Relaxed structures from a DFT study of Te on Si's site next to interstitial F in Si (Fd-3m)

They can include metastable forms, forms that only their symmetry keeps from distorting, and reference structures, such as a clean host or a free molecule. Many lattices were held, and may come from another functional. Learned potentials proposed many of the starting structures, and made any amorphous part.

A supercell with the defect (1 F, 215 Si and 1 Te atoms, charge +1), relaxed in r2SCAN:
217
Lattice="16.3327 0 0 0 0 16.3327 0 -16.3327 0" pbc="T T T"
Si 0.679 -15.653 0.682
Si 6.126 -15.651 0.684
Si 11.561 -15.646 0.691
Si 3.404 -12.928 0.683
Si 8.845 -12.929 0.682
Si 14.29 -12.923 0.689
Si 0.682 -10.207 0.684
Si 6.125 -10.207 0.682
Si 11.567 -10.21 0.684
Si 3.404 -7.488 0.682
Si 8.848 -7.485 0.679
Si 14.29 -7.507 0.701
Si 0.687 -4.772 0.691
Si 6.123 -4.766 0.684
Si 11.564 -4.769 0.698
Si 3.41 -2.043 0.69
Si 8.826 -2.043 0.701
Si 14.285 -2.047 0.7
Si 4.765 -14.289 2.041
Si 10.206 -14.285 2.046
Si 15.653 -14.289 2.041
Si 2.044 -11.567 2.041
Si 7.486 -11.567 2.041
Si 12.928 -11.566 2.045
Si 4.765 -8.847 2.041
Si 10.206 -8.846 2.041
Si 2.048 -6.127 2.046
Si 7.486 -6.126 2.041
Si 12.928 -6.132 2.047
Si 4.767 -3.405 2.045
Si 10.201 -3.404 2.047
Si 15.656 -3.406 2.045
Si 2.044 -0.68 2.041
Si 12.926 -0.676 2.045
Si 15.653 -8.858 2.052
Si 7.475 -0.679 2.052
Si 3.405 -15.652 3.399
Si 8.843 -15.651 3.401
Si 14.288 -15.648 3.399
Si 0.681 -12.928 3.399
Si 6.125 -12.929 3.402
Si 11.565 -12.925 3.402
Si 3.404 -10.207 3.402
Si 8.846 -10.207 3.402
Si 14.288 -10.211 3.405
Si 0.682 -7.489 3.401
Si 6.125 -7.487 3.402
Si 11.567 -7.489 3.405
Si 3.407 -4.768 3.403
Si 8.843 -4.766 3.405
Si 14.291 -4.767 3.401
Si 0.685 -2.045 3.399
Si 6.123 -2.044 3.405
Si 11.566 -2.042 3.401
Si 15.653 -0.679 4.747
Si 2.05 -14.283 4.754
Si 7.486 -14.289 4.762
Si 12.93 -14.286 4.755
Si 4.766 -11.566 4.761
Si 10.206 -11.568 4.763
Si 15.657 -11.561 4.756
Si 12.928 -8.851 4.76
Si 2.044 -8.846 4.762
Si 7.486 -8.847 4.762
Si 4.765 -6.126 4.762
Si 10.205 -6.127 4.762
Si 15.649 -6.132 4.757
Si 2.047 -3.403 4.755
Si 7.482 -3.405 4.76
Si 12.925 -3.408 4.758
Si 4.771 -0.675 4.756
Si 10.2 -0.683 4.757
Si 0.682 -15.65 6.099
Si 6.128 -15.652 6.122
Si 11.553 -15.637 6.104
Si 3.405 -12.927 6.122
Si 8.844 -12.928 6.123
Si 14.282 -12.91 6.104
Si 0.681 -10.205 6.122
Si 6.125 -10.207 6.124
Si 11.565 -10.208 6.12
Si 3.404 -7.489 6.123
Si 8.845 -7.487 6.124
Si 14.29 -7.495 6.117
Si 0.695 -4.78 6.104
Si 6.125 -4.768 6.12
Si 11.566 -4.767 6.122
Si 3.423 -2.05 6.104
Si 8.838 -2.043 6.117
Si 14.294 -2.039 6.103
Si 15.682 -14.249 7.443
Si 15.637 -3.434 7.446
Si 2.084 -0.651 7.443
Si 12.899 -0.695 7.446
Si 4.773 -14.283 7.477
Si 10.202 -14.29 7.485
Si 2.05 -11.559 7.477
Si 7.486 -11.567 7.483
Si 12.93 -11.561 7.48
Si 10.206 -8.852 7.48
Si 4.765 -8.846 7.484
Si 15.653 -8.846 7.483
Si 2.043 -6.131 7.484
Si 7.481 -6.127 7.48
Si 12.924 -6.142 7.469
Si 4.772 -3.403 7.48
Si 10.19 -3.409 7.469
Si 7.487 -0.68 7.483
Si 14.18 -15.518 8.713
Si 0.814 -2.153 8.713
Si 3.428 -15.65 8.845
Si 8.845 -15.653 8.848
Si 0.683 -12.904 8.845
Si 6.128 -12.928 8.846
Si 11.553 -12.909 8.832
Si 3.405 -10.205 8.846
Si 8.843 -10.207 8.845
Si 14.288 -10.204 8.842
Si 0.679 -7.488 8.848
Si 6.126 -7.489 8.845
Si 11.561 -7.497 8.84
Si 3.423 -4.78 8.831
Si 8.836 -4.772 8.84
Si 14.296 -4.793 8.823
Si 6.129 -2.045 8.842
Si 11.54 -2.037 8.823
Si 12.866 -3.466 10.115
Si 7.487 -14.289 10.207
Si 12.899 -14.251 10.223
Si 2.084 -14.249 10.178
Si 4.771 -11.562 10.203
Si 10.2 -11.562 10.21
Si 15.654 -11.552 10.206
Si 7.475 -8.858 10.207
Si 12.927 -8.85 10.204
Si 2.044 -8.846 10.207
Si 10.169 -6.163 10.19
Si 4.77 -6.132 10.21
Si 15.647 -6.137 10.213
Si 2.081 -3.434 10.223
Si 7.483 -3.406 10.204
Si 4.781 -0.679 10.206
Si 10.196 -0.686 10.213
Te 15.61 -0.722 10.25
Si 11.512 -4.821 11.546
Si 6.129 -15.648 11.572
Si 11.54 -15.629 11.564
Si 3.423 -12.91 11.578
Si 8.838 -12.923 11.57
Si 14.294 -12.909 11.566
Si 0.685 -10.204 11.572
Si 6.122 -10.211 11.571
Si 11.566 -10.207 11.569
Si 3.41 -7.495 11.57
Si 8.826 -7.507 11.57
Si 14.285 -7.505 11.574
Si 0.704 -4.793 11.565
Si 6.126 -4.767 11.569
Si 3.424 -2.039 11.566
Si 8.828 -2.047 11.574
Si 0.814 -15.518 11.68
Si 13.955 -2.378 11.905
Si 4.772 -14.286 12.931
Si 10.191 -14.275 12.936
Si 2.047 -11.561 12.93
Si 7.482 -11.566 12.932
Si 12.925 -11.563 12.935
Si 4.767 -8.851 12.932
Si 10.201 -8.852 12.932
Si 15.656 -8.85 12.933
Si 12.925 -6.16 12.935
Si 2.058 -6.142 12.936
Si 7.481 -6.132 12.932
Si 4.77 -3.408 12.935
Si 10.173 -3.408 12.935
F 12.969 -3.365 12.892
Si 7.483 -0.676 12.933
Si 15.637 -14.252 12.961
Si 15.745 -3.466 12.994
Si 2.081 -0.695 12.961
Si 12.866 -0.588 12.994
Si 3.424 -15.637 14.307
Si 8.836 -15.646 14.299
Si 14.296 -15.629 14.32
Si 0.695 -12.909 14.307
Si 6.125 -12.925 14.295
Si 11.566 -12.927 14.294
Si 3.407 -10.208 14.295
Si 8.843 -10.21 14.293
Si 14.291 -10.207 14.294
Si 0.687 -7.497 14.299
Si 6.123 -7.489 14.293
Si 11.564 -7.503 14.297
Si 3.406 -4.767 14.294
Si 8.83 -4.769 14.296
Si 14.314 -4.821 14.348
Si 0.704 -2.037 14.32
Si 6.126 -2.042 14.294
Si 11.512 -2.019 14.348
Si 2.043 -14.29 15.658
Si 7.481 -14.285 15.654
Si 12.924 -14.275 15.669
Si 4.765 -11.568 15.654
Si 10.205 -11.567 15.655
Si 15.649 -11.562 15.66
Si 2.048 -8.852 15.654
Si 12.928 -8.852 15.659
Si 7.486 -8.846 15.654
Si 15.67 -6.164 15.691
Si 4.765 -6.127 15.655
Si 10.209 -6.124 15.651
Si 2.058 -3.409 15.67
Si 7.481 -3.405 15.659
Si 12.925 -3.408 15.687
Si 4.77 -0.683 15.66
Si 10.169 -0.663 15.691
Si 15.647 -0.686 15.664
